Relaxed structures from a DFT study of Ta at the coincidence interface of Ru(0001) with Ti-terminated TiN(111)

They can include metastable forms and reference structures, such as a clean host or a free molecule. Learned potentials proposed many of the starting structures, and made any amorphous part.

A periodic cell (N39Ru95TaTi52), relaxed in r2SCAN with the first 42 atoms held:
187
Lattice="10.8172 0 0 -5.4086 9.368 0 5.4086 -3.1227 22.3658" pbc="T T T"
N 11.245 -1.65 18.346
N 12.058 1.209 18.323
N 4.123 1.935 18.346
N 9.988 3.342 18.346
N 8.332 -2.351 18.398
N 14.12 -0.964 18.357
N 6.186 -0.238 18.398
N 9.146 0.509 18.357
N 7.038 2.648 18.37
N 2.091 4.081 18.357
N 4.997 4.837 18.37
N 7.913 5.509 18.37
N 0.021 6.216 18.398
Ti 4.906 -1.505 19.528
Ti 7.875 -0.608 19.528
Ti 10.822 0.037 19.503
Ti 2.873 0.724 19.503
Ti 5.772 1.468 19.542
Ti 11.661 2.865 19.503
Ti 6.649 4.332 19.535
Ti 9.567 5.004 19.542
Ti 1.758 5.74 19.528
Ti 4.608 6.523 19.542
Ti 12.869 -2.195 19.551
Ti 8.705 2.208 19.551
Ti 3.782 3.613 19.551
Ru 5.323 3.512 21.736
Ru 8.022 3.593 21.736
Ru 6.603 5.89 21.736
Ru 10.685 -1.152 21.754
Ru 13.416 -1.059 21.762
Ru 3.972 1.2 21.754
Ru 6.758 1.179 21.762
Ru 9.415 1.167 21.762
Ru 12.058 1.209 21.77
Ru 2.526 3.518 21.762
Ru 10.7 3.578 21.754
Ru 3.865 5.813 21.762
Ru 9.325 6.002 21.762
Ru 8.022 -1.197 21.864
Ru 5.342 -1.083 21.864
Ru 1.175 5.907 21.864
Ru 5.276 0.406 1.528
Ru 7.974 0.435 1.527
Ru 3.95 2.762 1.549
Ru 6.637 2.769 1.523
Ru -0.083 5.107 1.527
Ru 2.609 5.133 1.527
Ru 5.299 5.123 1.523
Ru 8.006 5.104 1.525
Ru -1.459 7.428 1.527
Ru 1.238 7.455 1.503
Ru 3.933 7.484 1.529
Ru 2.587 0.401 1.584
Ru 10.682 0.447 1.585
Ru 1.264 2.782 1.585
Ru 9.357 2.782 1.55
Ru 6.636 7.454 1.55
Ru 6.64 -0.359 3.644
Ru 5.294 1.979 3.634
Ru 8 1.993 3.63
Ru -1.458 4.338 3.635
Ru 3.943 4.33 3.631
Ru -2.822 6.674 3.631
Ru -0.106 6.674 3.644
Ru 2.585 6.683 3.643
Ru 5.284 6.679 3.634
Ru 1.228 -0.361 3.672
Ru 3.95 -0.372 3.651
Ru 9.329 -0.349 3.65
Ru -0.119 2.003 3.671
Ru 2.603 1.987 3.671
Ru 1.25 4.35 3.651
Ru 6.645 4.332 3.662
Ru 2.589 0.417 5.793
Ru 5.295 0.427 5.817
Ru 7.988 0.439 5.814
Ru 10.686 0.434 5.793
Ru 1.244 2.781 5.791
Ru 3.965 2.772 5.813
Ru 6.647 2.761 5.796
Ru 9.334 2.795 5.813
Ru -0.118 5.12 5.815
Ru 2.598 5.116 5.813
Ru 5.279 5.115 5.796
Ru 8.002 5.124 5.796
Ru -1.474 7.446 5.814
Ru 6.63 7.434 5.813
Ru 1.235 7.456 5.823
Ru 3.934 7.454 5.816
Ru 3.935 -0.364 7.914
Ru 12.024 -0.364 7.883
Ru 6.652 -0.342 7.944
Ru 9.335 -0.344 7.916
Ru 2.609 1.975 7.88
Ru 5.296 1.971 7.933
Ru 8.031 1.992 7.931
Ru 10.7 2.02 7.881
Ru 1.245 4.34 7.912
Ru 3.92 4.301 7.93
Ru 9.363 4.351 7.932
Ru -0.132 6.682 7.942
Ru 2.587 6.661 7.943
Ru 5.268 6.68 7.934
Ru 7.974 6.708 7.933
Ta 6.643 4.333 8.031
Ru 2.538 0.386 9.966
Ru 10.675 0.493 9.966
Ru 1.292 2.761 9.961
Ru 5.28 0.354 10.072
Ru 8.013 0.44 10.082
Ru 3.963 2.669 10.076
Ru 9.421 2.852 10.078
Ru -0.049 5.148 10.071
Ru 2.581 5.088 10.081
Ru -1.492 7.473 10.083
Ru 1.232 7.458 10.06
Ru 3.872 7.5 10.074
Ru 6.536 7.483 10.078
Ru 6.671 2.735 10.16
Ru 5.239 5.104 10.158
Ru 8.012 5.163 10.159
Ti 5.017 -1.43 12.332
Ti 7.891 -0.743 12.332
Ti 10.835 -0.096 12.306
Ti 2.988 0.794 12.305
Ti 5.847 1.492 12.291
Ti 8.7 2.139 12.306
Ti 0.731 2.922 12.306
Ti 3.734 3.655 12.308
Ti 6.653 4.332 12.281
Ti 9.514 5.052 12.292
Ti 1.64 5.796 12.332
Ti 4.598 6.45 12.291
Ti 7.526 7.2 12.307
N 12.522 -0.466 13.44
N 10.382 1.645 13.439
N 2.463 2.443 13.439
N 9.564 -1.215 13.481
N 4.591 0.257 13.482
N 7.466 0.944 13.495
N 5.388 3.152 13.476
N 8.304 3.825 13.476
N 0.392 4.581 13.48
N 3.312 5.319 13.494
N 6.263 6.014 13.475
N -1.641 6.728 13.494
N 1.244 7.454 13.513
Ti 12.061 1.208 14.635
Ti 11.236 -1.671 14.677
Ti 3.329 -0.955 14.67
Ti 6.226 -0.236 14.684
Ti 9.145 0.484 14.67
Ti 4.147 1.935 14.677
Ti 7.052 2.641 14.681
Ti 9.977 3.36 14.676
Ti 2.072 4.095 14.669
Ti 4.986 4.829 14.682
Ti 7.914 5.524 14.681
Ti 0.001 6.245 14.683
Ti 2.909 6.982 14.684
N 12.902 -2.158 15.914
N 4.987 -1.438 15.938
N 7.895 -0.712 15.938
N 10.815 0.007 15.902
N 2.905 0.731 15.902
N 5.808 1.452 15.925
N 8.722 2.162 15.914
N 11.641 2.887 15.901
N 3.736 3.621 15.914
N 6.651 4.331 15.92
N 9.566 5.041 15.925
N 1.661 5.774 15.938
N 4.579 6.501 15.926
Ti 6.65 -1.914 17.198
Ti 9.564 -1.19 17.169
Ti 12.486 -0.469 17.153
Ti 4.565 0.247 17.169
Ti 7.471 0.969 17.165
Ti 10.392 1.677 17.153
Ti 2.481 2.419 17.154
Ti 5.386 3.139 17.159
Ti 8.316 3.831 17.158
Ti 0.412 4.568 17.17
Ti 3.329 5.302 17.165
Ti 6.251 6.023 17.158
Ti 9.151 6.722 17.166

A periodic cell (N39Ru95TaTi52), relaxed in r2SCAN with the first 42 atoms held:
187
Lattice="10.8172 0 0 -5.4086 9.368 0 5.4086 -3.1227 22.3658" pbc="T T T"
N 11.245 -1.65 18.346
N 12.058 1.209 18.323
N 4.123 1.935 18.346
N 9.988 3.342 18.346
N 8.332 -2.351 18.398
N 14.12 -0.964 18.357
N 6.186 -0.238 18.398
N 9.146 0.509 18.357
N 7.038 2.648 18.37
N 2.091 4.081 18.357
N 4.997 4.837 18.37
N 7.913 5.509 18.37
N 0.021 6.216 18.398
Ti 4.906 -1.505 19.528
Ti 7.875 -0.608 19.528
Ti 10.822 0.037 19.503
Ti 2.873 0.724 19.503
Ti 5.772 1.468 19.542
Ti 11.661 2.865 19.503
Ti 6.649 4.332 19.535
Ti 9.567 5.004 19.542
Ti 1.758 5.74 19.528
Ti 4.608 6.523 19.542
Ti 12.869 -2.195 19.551
Ti 8.705 2.208 19.551
Ti 3.782 3.613 19.551
Ru 5.323 3.512 21.736
Ru 8.022 3.593 21.736
Ru 6.603 5.89 21.736
Ru 10.685 -1.152 21.754
Ru 13.416 -1.059 21.762
Ru 3.972 1.2 21.754
Ru 6.758 1.179 21.762
Ru 9.415 1.167 21.762
Ru 12.058 1.209 21.77
Ru 2.526 3.518 21.762
Ru 10.7 3.578 21.754
Ru 3.865 5.813 21.762
Ru 9.325 6.002 21.762
Ru 8.022 -1.197 21.864
Ru 5.342 -1.083 21.864
Ru 1.175 5.907 21.864
Ru 5.275 0.407 1.531
Ru 7.971 0.439 1.526
Ru 3.948 2.762 1.546
Ru 6.636 2.765 1.517
Ru -0.086 5.107 1.532
Ru 2.61 5.132 1.533
Ru 5.295 5.128 1.523
Ru 8.007 5.106 1.523
Ru -1.458 7.427 1.527
Ru 1.235 7.456 1.5
Ru 3.934 7.482 1.534
Ru 2.587 0.403 1.58
Ru 10.681 0.447 1.587
Ru 1.262 2.783 1.585
Ru 9.355 2.784 1.55
Ru 6.632 7.454 1.552
Ru 6.635 -0.356 3.644
Ru 9.328 -0.341 3.641
Ru 5.296 1.979 3.644
Ru 7.988 1.994 3.641
Ru -1.465 4.343 3.647
Ru 3.939 4.336 3.633
Ru 6.651 4.331 3.63
Ru -2.818 6.662 3.631
Ru -0.109 6.674 3.644
Ru 2.58 6.678 3.631
Ru 1.22 -0.353 3.659
Ru 3.949 -0.37 3.651
Ru -0.121 2.003 3.673
Ru 2.6 1.987 3.67
Ru 1.248 4.35 3.655
Ru 5.279 6.674 3.665
Ru 2.584 0.417 5.786
Ru 5.291 0.428 5.821
Ru 7.985 0.442 5.815
Ru 10.681 0.43 5.796
Ru 1.24 2.781 5.793
Ru 3.954 2.771 5.81
Ru 6.644 2.78 5.815
Ru 9.334 2.793 5.81
Ru -0.122 5.123 5.819
Ru 2.598 5.119 5.819
Ru 5.289 5.094 5.8
Ru 7.978 5.122 5.821
Ru -1.481 7.445 5.814
Ru 1.23 7.456 5.818
Ru 3.916 7.464 5.796
Ru 6.641 7.452 5.787
Ru 3.92 -0.362 7.913
Ru 6.645 -0.348 7.94
Ru 9.332 -0.318 7.926
Ru 12.021 -0.334 7.882
Ru 2.602 1.969 7.879
Ru 5.308 1.987 7.933
Ru 8.005 2.013 7.928
Ru 10.694 2.017 7.882
Ru 1.24 4.338 7.914
Ru 3.918 4.286 7.933
Ru 9.33 4.362 7.934
Ru -0.137 6.688 7.942
Ru 2.554 6.658 7.947
Ru 7.978 6.675 7.934
Ru 6.655 4.315 7.963
Ta 5.256 6.651 8
Ru 2.53 0.384 9.971
Ru 10.66 0.499 9.99
Ru 1.288 2.763 9.961
Ru 5.268 0.358 10.066
Ru 7.987 0.46 10.069
Ru 3.954 2.654 10.072
Ru 6.679 2.765 10.102
Ru 9.422 2.856 10.07
Ru -0.059 5.149 10.067
Ru 2.586 5.088 10.081
Ru 7.953 5.15 10.102
Ru -1.509 7.466 10.085
Ru 1.208 7.466 10.063
Ru 3.828 7.534 10.148
Ru 6.519 7.482 10.133
Ru 5.268 5.023 10.157
Ti 5.022 -1.432 12.331
Ti 7.898 -0.748 12.335
Ti 10.839 -0.096 12.324
Ti 2.994 0.797 12.308
Ti 5.846 1.488 12.285
Ti 8.697 2.14 12.292
Ti 0.731 2.921 12.304
Ti 3.74 3.659 12.3
Ti 6.657 4.329 12.316
Ti 9.524 5.049 12.285
Ti 1.648 5.8 12.33
Ti 4.618 6.452 12.277
Ti 7.534 7.204 12.296
N 12.528 -0.467 13.444
N 10.381 1.647 13.44
N 2.465 2.445 13.436
N 9.57 -1.215 13.489
N 4.596 0.255 13.48
N 7.47 0.943 13.49
N 5.391 3.151 13.47
N 8.309 3.825 13.469
N 0.396 4.581 13.476
N 3.32 5.321 13.491
N 6.273 6.013 13.478
N -1.638 6.726 13.494
N 1.248 7.455 13.513
Ti 12.064 1.208 14.637
Ti 11.243 -1.676 14.68
Ti 3.332 -0.953 14.669
Ti 6.228 -0.238 14.682
Ti 9.147 0.487 14.673
Ti 4.154 1.939 14.673
Ti 7.053 2.637 14.68
Ti 9.975 3.359 14.671
Ti 2.071 4.092 14.667
Ti 4.989 4.827 14.685
Ti 7.926 5.521 14.683
Ti 0.009 6.244 14.683
Ti 2.915 6.984 14.686
N 12.906 -2.159 15.915
N 4.99 -1.438 15.937
N 7.896 -0.712 15.938
N 10.817 0.007 15.902
N 2.908 0.732 15.901
N 5.809 1.452 15.925
N 8.723 2.163 15.914
N 11.642 2.888 15.9
N 3.737 3.621 15.913
N 6.653 4.33 15.92
N 9.57 5.04 15.925
N 1.664 5.774 15.937
N 4.582 6.5 15.927
Ti 6.651 -1.914 17.2
Ti 9.565 -1.189 17.169
Ti 12.486 -0.469 17.154
Ti 4.565 0.247 17.169
Ti 7.472 0.969 17.163
Ti 10.393 1.678 17.153
Ti 2.483 2.419 17.154
Ti 5.386 3.138 17.16
Ti 8.316 3.831 17.158
Ti 0.412 4.568 17.169
Ti 3.329 5.301 17.163
Ti 6.251 6.023 17.159
Ti 9.152 6.723 17.164

A periodic cell (N39Ru95TaTi52), relaxed in r2SCAN with the first 42 atoms held:
187
Lattice="10.8172 0 0 -5.4086 9.368 0 5.4086 -3.1227 22.3658" pbc="T T T"
N 11.245 -1.65 18.346
N 12.058 1.209 18.323
N 4.123 1.935 18.346
N 9.988 3.342 18.346
N 8.332 -2.351 18.398
N 14.12 -0.964 18.357
N 6.186 -0.238 18.398
N 9.146 0.509 18.357
N 7.038 2.648 18.37
N 2.091 4.081 18.357
N 4.997 4.837 18.37
N 7.913 5.509 18.37
N 0.021 6.216 18.398
Ti 4.906 -1.505 19.528
Ti 7.875 -0.608 19.528
Ti 10.822 0.037 19.503
Ti 2.873 0.724 19.503
Ti 5.772 1.468 19.542
Ti 11.661 2.865 19.503
Ti 6.649 4.332 19.535
Ti 9.567 5.004 19.542
Ti 1.758 5.74 19.528
Ti 4.608 6.523 19.542
Ti 12.869 -2.195 19.551
Ti 8.705 2.208 19.551
Ti 3.782 3.613 19.551
Ru 5.323 3.512 21.736
Ru 8.022 3.593 21.736
Ru 6.603 5.89 21.736
Ru 10.685 -1.152 21.754
Ru 13.416 -1.059 21.762
Ru 3.972 1.2 21.754
Ru 6.758 1.179 21.762
Ru 9.415 1.167 21.762
Ru 12.058 1.209 21.77
Ru 2.526 3.518 21.762
Ru 10.7 3.578 21.754
Ru 3.865 5.813 21.762
Ru 9.325 6.002 21.762
Ru 8.022 -1.197 21.864
Ru 5.342 -1.083 21.864
Ru 1.175 5.907 21.864
Ru 5.279 0.409 1.534
Ru 7.975 0.442 1.533
Ru 3.95 2.765 1.546
Ru 6.64 2.768 1.523
Ru -0.081 5.11 1.527
Ru 2.612 5.134 1.53
Ru 5.298 5.128 1.518
Ru 8.01 5.108 1.523
Ru -1.458 7.43 1.532
Ru 1.239 7.454 1.499
Ru 3.936 7.483 1.527
Ru 2.589 0.402 1.584
Ru 10.685 0.447 1.586
Ru 1.268 2.785 1.581
Ru 9.354 2.783 1.552
Ru 6.638 7.456 1.55
Ru 6.636 -0.356 3.631
Ru 9.339 -0.346 3.637
Ru 5.301 1.976 3.634
Ru 3.949 4.34 3.642
Ru 6.653 4.342 3.631
Ru -1.461 4.354 3.633
Ru -2.816 6.67 3.645
Ru -0.104 6.675 3.644
Ru 2.59 6.682 3.643
Ru 5.285 6.677 3.644
Ru 1.23 -0.357 3.674
Ru 3.953 -0.368 3.655
Ru -0.11 2 3.659
Ru 2.605 1.989 3.67
Ru 7.994 1.996 3.663
Ru 1.256 4.355 3.652
Ru 2.596 0.424 5.792
Ru 5.308 0.435 5.822
Ru 7.994 0.425 5.794
Ru 10.686 0.443 5.796
Ru 1.249 2.785 5.788
Ru 3.966 2.774 5.807
Ru 6.64 2.79 5.795
Ru 9.358 2.805 5.789
Ru -0.114 5.126 5.817
Ru 2.604 5.12 5.818
Ru 5.301 5.114 5.814
Ru 7.994 5.115 5.821
Ru -1.469 7.45 5.818
Ru 6.635 7.444 5.81
Ru 1.239 7.462 5.817
Ru 3.94 7.458 5.814
Ru 3.944 -0.354 7.913
Ru 6.643 -0.352 7.943
Ru 9.369 -0.356 7.919
Ru 12.032 -0.352 7.881
Ru 2.617 1.986 7.877
Ru 5.298 1.983 7.934
Ru 10.733 2.016 7.884
Ru 1.249 4.344 7.914
Ru 3.957 4.315 7.929
Ru 9.35 4.39 7.943
Ru -0.117 6.69 7.942
Ru 2.593 6.674 7.941
Ru 5.276 6.661 7.933
Ru 7.974 6.686 7.936
Ta 8.025 2.008 7.995
Ru 6.644 4.365 7.961
Ru 2.549 0.395 9.962
Ru 10.691 0.514 9.979
Ru 1.32 2.778 9.967
Ru 5.294 0.372 10.076
Ru 8.02 0.449 10.149
Ru 3.972 2.675 10.077
Ru 6.688 2.799 10.148
Ru 9.494 2.9 10.134
Ru 2.604 5.103 10.072
Ru 5.274 5.089 10.099
Ru -0.031 5.171 10.076
Ru 7.978 5.156 10.099
Ru -1.491 7.481 10.078
Ru 1.248 7.464 10.066
Ru 3.888 7.496 10.072
Ru 6.543 7.499 10.067
Ti 5.016 -1.439 12.331
Ti 7.885 -0.748 12.33
Ti 10.821 -0.099 12.308
Ti 2.983 0.789 12.307
Ti 5.839 1.476 12.305
Ti 8.68 2.134 12.287
Ti 0.722 2.913 12.314
Ti 3.73 3.657 12.294
Ti 6.648 4.325 12.307
Ti 9.519 5.049 12.294
Ti 1.635 5.792 12.333
Ti 4.593 6.452 12.287
Ti 7.525 7.192 12.291
N 12.517 -0.472 13.434
N 10.37 1.642 13.444
N 2.46 2.44 13.437
N 9.558 -1.219 13.483
N 4.587 0.252 13.482
N 7.459 0.942 13.506
N 5.384 3.15 13.47
N 8.299 3.824 13.473
N 0.389 4.574 13.48
N 3.308 5.316 13.492
N 6.259 6.012 13.467
N -1.644 6.725 13.491
N 1.242 7.45 13.517
Ti 12.058 1.202 14.638
Ti 11.237 -1.677 14.673
Ti 3.327 -0.956 14.666
Ti 6.219 -0.244 14.688
Ti 9.142 0.478 14.673
Ti 4.145 1.938 14.673
Ti 7.045 2.639 14.687
Ti 9.968 3.356 14.675
Ti 2.067 4.091 14.667
Ti 4.982 4.826 14.68
Ti 7.91 5.526 14.682
Ti -0.001 6.237 14.686
Ti 2.907 6.979 14.685
N 12.9 -2.159 15.913
N 4.984 -1.441 15.939
N 7.892 -0.715 15.939
N 10.813 0.004 15.9
N 2.904 0.73 15.9
N 5.804 1.45 15.926
N 8.719 2.16 15.915
N 11.638 2.885 15.899
N 3.733 3.62 15.913
N 6.648 4.33 15.92
N 9.563 5.038 15.925
N 1.659 5.772 15.938
N 4.578 6.499 15.925
Ti 6.65 -1.915 17.199
Ti 9.563 -1.19 17.169
Ti 12.484 -0.472 17.152
Ti 4.562 0.247 17.171
Ti 7.47 0.969 17.165
Ti 10.391 1.677 17.153
Ti 2.481 2.418 17.153
Ti 5.384 3.138 17.161
Ti 8.315 3.832 17.158
Ti 0.412 4.567 17.17
Ti 3.328 5.3 17.164
Ti 6.249 6.021 17.158
Ti 9.151 6.722 17.164

A periodic cell (N39Ru95TaTi52), relaxed in r2SCAN with the first 42 atoms held:
187
Lattice="10.8172 0 0 -5.4086 9.368 0 5.4086 -3.1227 22.3658" pbc="T T T"
N 11.245 -1.65 18.346
N 12.058 1.209 18.323
N 4.123 1.935 18.346
N 9.988 3.342 18.346
N 8.332 -2.351 18.398
N 14.12 -0.964 18.357
N 6.186 -0.238 18.398
N 9.146 0.509 18.357
N 7.038 2.648 18.37
N 2.091 4.081 18.357
N 4.997 4.837 18.37
N 7.913 5.509 18.37
N 0.021 6.216 18.398
Ti 4.906 -1.505 19.528
Ti 7.875 -0.608 19.528
Ti 10.822 0.037 19.503
Ti 2.873 0.724 19.503
Ti 5.772 1.468 19.542
Ti 11.661 2.865 19.503
Ti 6.649 4.332 19.535
Ti 9.567 5.004 19.542
Ti 1.758 5.74 19.528
Ti 4.608 6.523 19.542
Ti 12.869 -2.195 19.551
Ti 8.705 2.208 19.551
Ti 3.782 3.613 19.551
Ru 5.323 3.512 21.736
Ru 8.022 3.593 21.736
Ru 6.603 5.89 21.736
Ru 10.685 -1.152 21.754
Ru 13.416 -1.059 21.762
Ru 3.972 1.2 21.754
Ru 6.758 1.179 21.762
Ru 9.415 1.167 21.762
Ru 12.058 1.209 21.77
Ru 2.526 3.518 21.762
Ru 10.7 3.578 21.754
Ru 3.865 5.813 21.762
Ru 9.325 6.002 21.762
Ru 8.022 -1.197 21.864
Ru 5.342 -1.083 21.864
Ru 1.175 5.907 21.864
Ru 5.276 0.412 1.535
Ru 7.974 0.443 1.526
Ru 3.95 2.767 1.55
Ru 6.636 2.771 1.522
Ru 9.354 2.786 1.547
Ru -0.084 5.114 1.534
Ru 2.609 5.136 1.534
Ru 5.296 5.129 1.522
Ru 8.007 5.109 1.523
Ru -1.457 7.43 1.532
Ru 1.235 7.459 1.505
Ru 3.934 7.487 1.528
Ru 6.633 7.458 1.547
Ru 2.586 0.406 1.581
Ru 10.682 0.451 1.583
Ru 1.265 2.785 1.581
Ru 3.951 -0.357 3.642
Ru 6.637 -0.343 3.634
Ru 9.33 -0.339 3.65
Ru 5.299 1.988 3.646
Ru 7.991 2.002 3.642
Ru 3.947 4.344 3.645
Ru 6.646 4.34 3.644
Ru -1.47 4.351 3.636
Ru 1.257 4.357 3.643
Ru -2.826 6.668 3.634
Ru 2.59 6.684 3.634
Ru 5.281 6.683 3.645
Ru 1.225 -0.351 3.67
Ru -0.119 2.008 3.669
Ru 2.601 1.994 3.671
Ru -0.109 6.681 3.665
Ru 2.587 0.432 5.791
Ru 5.296 0.432 5.821
Ru 10.685 0.446 5.794
Ru 7.985 0.453 5.817
Ru 1.242 2.795 5.786
Ru 3.959 2.781 5.81
Ru 6.648 2.791 5.818
Ru 9.337 2.803 5.807
Ru -0.119 5.12 5.797
Ru 2.594 5.129 5.817
Ru 5.293 5.12 5.819
Ru 7.991 5.129 5.82
Ru 6.629 7.449 5.809
Ru -1.489 7.467 5.796
Ru 1.248 7.475 5.792
Ru 3.932 7.464 5.818
Ru 3.92 -0.317 7.916
Ru 9.336 -0.328 7.913
Ru 12.023 -0.348 7.878
Ru 2.599 1.996 7.876
Ru 5.312 1.997 7.933
Ru 8.014 2.027 7.934
Ru 10.698 2.038 7.878
Ru 1.261 4.341 7.915
Ru 3.946 4.323 7.93
Ru 9.323 4.358 7.933
Ru 2.604 6.67 7.946
Ru 5.268 6.674 7.933
Ru 7.943 6.688 7.942
Ru 6.652 -0.308 7.951
Ru 6.642 4.349 7.962
Ta -0.136 6.708 8.01
Ru 2.513 0.418 9.966
Ru 10.67 0.516 9.968
Ru 1.29 2.784 9.963
Ru 5.268 0.363 10.074
Ru 8.011 0.469 10.078
Ru 3.961 2.681 10.066
Ru 6.682 2.79 10.096
Ru 9.428 2.872 10.077
Ru -0.039 5.135 10.146
Ru 2.59 5.114 10.089
Ru 5.268 5.083 10.097
Ru 7.972 5.167 10.097
Ru 1.274 7.504 10.13
Ru 3.879 7.525 10.067
Ru 6.528 7.507 10.076
Ru -1.58 7.515 10.154
Ti 5.034 -1.458 12.327
Ti 7.893 -0.754 12.337
Ti 10.839 -0.104 12.304
Ti 2.997 0.779 12.304
Ti 5.845 1.479 12.282
Ti 8.696 2.133 12.291
Ti 0.729 2.914 12.307
Ti 3.735 3.654 12.294
Ti 6.65 4.322 12.299
Ti 9.511 5.048 12.304
Ti 4.598 6.45 12.282
Ti 7.523 7.187 12.309
Ti 1.638 5.781 12.356
N 12.526 -0.475 13.439
N 10.38 1.638 13.438
N 2.467 2.434 13.432
N 9.566 -1.221 13.48
N 4.596 0.245 13.478
N 7.468 0.937 13.49
N 5.389 3.146 13.465
N 8.3 3.816 13.472
N 0.388 4.57 13.489
N 3.317 5.313 13.496
N 6.259 6.006 13.469
N -1.642 6.719 13.502
N 1.248 7.444 13.525
Ti 12.064 1.201 14.633
Ti 11.238 -1.679 14.675
Ti 3.333 -0.959 14.67
Ti 6.227 -0.241 14.685
Ti 9.148 0.478 14.667
Ti 4.151 1.936 14.673
Ti 7.051 2.631 14.678
Ti 9.973 3.353 14.675
Ti 2.073 4.085 14.67
Ti 4.986 4.826 14.677
Ti 7.909 5.514 14.687
Ti 0.002 6.236 14.695
Ti 2.914 6.977 14.689
N 12.903 -2.162 15.914
N 4.988 -1.441 15.94
N 7.896 -0.715 15.938
N 10.816 0.003 15.9
N 2.907 0.728 15.899
N 5.807 1.448 15.924
N 8.721 2.157 15.913
N 11.641 2.882 15.9
N 3.737 3.617 15.913
N 6.65 4.325 15.92
N 9.564 5.035 15.928
N 1.663 5.769 15.941
N 4.582 6.496 15.927
Ti 6.65 -1.915 17.201
Ti 9.564 -1.19 17.169
Ti 12.486 -0.472 17.151
Ti 4.564 0.245 17.168
Ti 7.471 0.968 17.164
Ti 10.392 1.675 17.152
Ti 2.482 2.416 17.154
Ti 5.386 3.137 17.157
Ti 8.316 3.83 17.158
Ti 0.413 4.565 17.172
Ti 3.329 5.299 17.164
Ti 6.25 6.021 17.16
Ti 9.151 6.72 17.166
